Relaxed crystal structures

Dy4O4(BO3)Cl (P21/c), relaxed in r2SCAN+rVV10:
{"group": "P2_1/c", "cell": {"a": 8.534, "b": 7.983, "c": 12.19, "beta": 120.38}, "sites": [["Dy", "4e", 0.0724, 0.1398, 0.4209], ["Dy", "4e", 0.0769, 0.6174, 0.4094], ["Dy", "4e", 0.298, 0.1244, 0.7794], ["Dy", "4e", 0.3198, 0.6135, 0.7812], ["B", "4e", 0.3685, 0.1316, 0.0864], ["O", "4e", 0.0379, 0.122, 0.5969], ["O", "4e", 0.0729, 0.6211, 0.5927], ["O", "4e", 0.1793, 0.1178, 0.2829], ["O", "4e", 0.1914, 0.6379, 0.2744], ["O", "4e", 0.2759, 0.1097, 0.957], ["O", "4e", 0.3815, 0.2088, 0.6319], ["O", "4e", 0.4356, 0.5016, 0.667], ["Cl", "4e", 0.3856, 0.6514, 0.0347]]}

DyBO3 (C2/c), relaxed in r2SCAN+rVV10:
{"group": "C2/c", "cell": {"a": 11.274, "b": 6.519, "c": 9.534, "beta": 112.81}, "sites": [["Dy", "4c", 0.25, 0.25, 0], ["Dy", "8f", 0.0854, 0.2557, 0.4993], ["B", "8f", 0.1199, 0.0376, 0.2468], ["B", "4e", 0, 0.6759, 0.25], ["O", "8f", 0.1257, 0.0919, 0.1026], ["O", "8f", 0.2227, 0.0927, 0.3884], ["O", "8f", 0.0483, 0.566, 0.3919], ["O", "8f", 0.3917, 0.3085, 0.252], ["O", "4e", 0, 0.1346, 0.25]]}

DyCrB4 (Pbam), relaxed in r2SCAN+rVV10:
{"group": "Pbam", "cell": {"a": 5.925, "b": 11.458, "c": 3.443}, "sites": [["Dy", "4g", 0.124, 0.1512, 0], ["Cr", "4g", 0.1262, 0.4173, 0], ["B", "4h", 0.2824, 0.3153, 0.5], ["B", "4h", 0.3626, 0.4677, 0.5], ["B", "4h", 0.3868, 0.0466, 0.5], ["B", "4h", 0.4748, 0.1912, 0.5]]}

DyCrB4 (Pbam), relaxed in PBEsol:
{"group": "Pbam", "cell": {"a": 5.895, "b": 11.394, "c": 3.397}, "sites": [["Dy", "4g", 0.1246, 0.1507, 0], ["Cr", "4g", 0.1232, 0.4197, 0], ["B", "4h", 0.2808, 0.3158, 0.5], ["B", "4h", 0.3627, 0.4673, 0.5], ["B", "4h", 0.3868, 0.0467, 0.5], ["B", "4h", 0.4752, 0.1916, 0.5]]}

DyB2O4Cl (P-1), relaxed in r2SCAN+rVV10:
{"group": "P-1", "cell": {"a": 4.183, "b": 6.242, "c": 7.856, "alpha": 96.46, "beta": 92.34, "gamma": 73.91}, "sites": [["Dy", "2i", 0.367, 0.9452, 0.2171], ["B", "2i", 0.1027, 0.5558, 0.1997], ["B", "2i", 0.6923, 0.3395, 0.1501], ["O", "2i", 0.4398, 0.5363, 0.1815], ["O", "2i", 0.9116, 0.765, 0.2143], ["O", "2i", 1.0142, 0.3557, 0.1859], ["O", "2i", 0.6521, 0.1476, 0.0711], ["Cl", "2i", 0.628, 0.2066, 0.4593]]}

DyB2O4I (P-1), relaxed in r2SCAN+rVV10:
{"group": "P-1", "cell": {"a": 4.144, "b": 6.246, "c": 10.869, "alpha": 72.54, "beta": 79.69, "gamma": 72.85}, "sites": [["Dy", "2i", 0.3199, 0.8169, 0.1527], ["B", "2i", 0.0757, 0.4217, 0.1516], ["B", "2i", 0.6734, 0.2252, 0.1395], ["O", "2i", 0.4081, 0.3996, 0.1733], ["O", "2i", 0.8873, 0.6363, 0.1143], ["O", "2i", -0.0083, 0.2154, 0.168], ["O", "2i", 0.6475, 0.0923, 0.0671], ["I", "2i", 0.7034, 0.7803, 0.3823]]}

DyB2O4Cl (P-1), relaxed in r2SCAN+rVV10:
{"group": "P-1", "cell": {"a": 4.184, "b": 6.241, "c": 9.468, "alpha": 55.55, "beta": 81.45, "gamma": 73.93}, "sites": [["Dy", "2i", 0.3674, 0.728, 0.2171], ["B", "2i", 0.103, 0.356, 0.1997], ["B", "2i", 0.6925, 0.1894, 0.1501], ["O", "2i", 0.44, 0.3547, 0.1816], ["O", "2i", 0.9119, 0.5508, 0.2142], ["O", "2i", 0.0143, 0.1698, 0.1859], ["O", "2i", 0.6521, 0.0765, 0.0711], ["Cl", "2i", 0.628, 0.7474, 0.4592]]}

BS (R-3m), relaxed in r2SCAN+rVV10:
{"group": "R-3m", "cell": {"a": 3.05, "c": 20.442}, "sites": [["B", "6c", 0, 0, 0.0415], ["S", "6c", 0, 0, 0.251]]}

Dy3B8S11Cl3 (P21/m), relaxed in r2SCAN+rVV10:
{"group": "P2_1/m", "cell": {"a": 5.299, "b": 12.127, "c": 15.897, "beta": 96.47}, "sites": [["Dy", "2e", 0.2752, 0.25, 0.0729], ["Dy", "4f", 0.2744, 0.5833, 0.073], ["S", "2e", 0.7658, 0.25, 0.0457], ["S", "4f", 0.7653, 0.5833, 0.0458], ["Cl", "2e", 0.3054, 0.75, 0.1823], ["Cl", "4f", 0.3148, 0.0834, 0.1823], ["B", "4f", 0.9823, 0, 0.4463], ["B", "2e", 0.9811, 0.25, 0.4463], ["B", "2e", 0.9835, 0.75, 0.4462], ["B", "4f", 0.482, 0.125, 0.4458], ["B", "4f", 0.4826, 0.625, 0.4465], ["S", "4f", 0.6316, -0.0003, 0.3933], ["S", "2e", 0.6306, 0.25, 0.3927], ["S", "2e", 0.6325, 0.75, 0.3939], ["S", "4f", 0.1303, 0.1252, 0.3935], ["S", "4f", 0.1318, 0.6248, 0.3932]]}
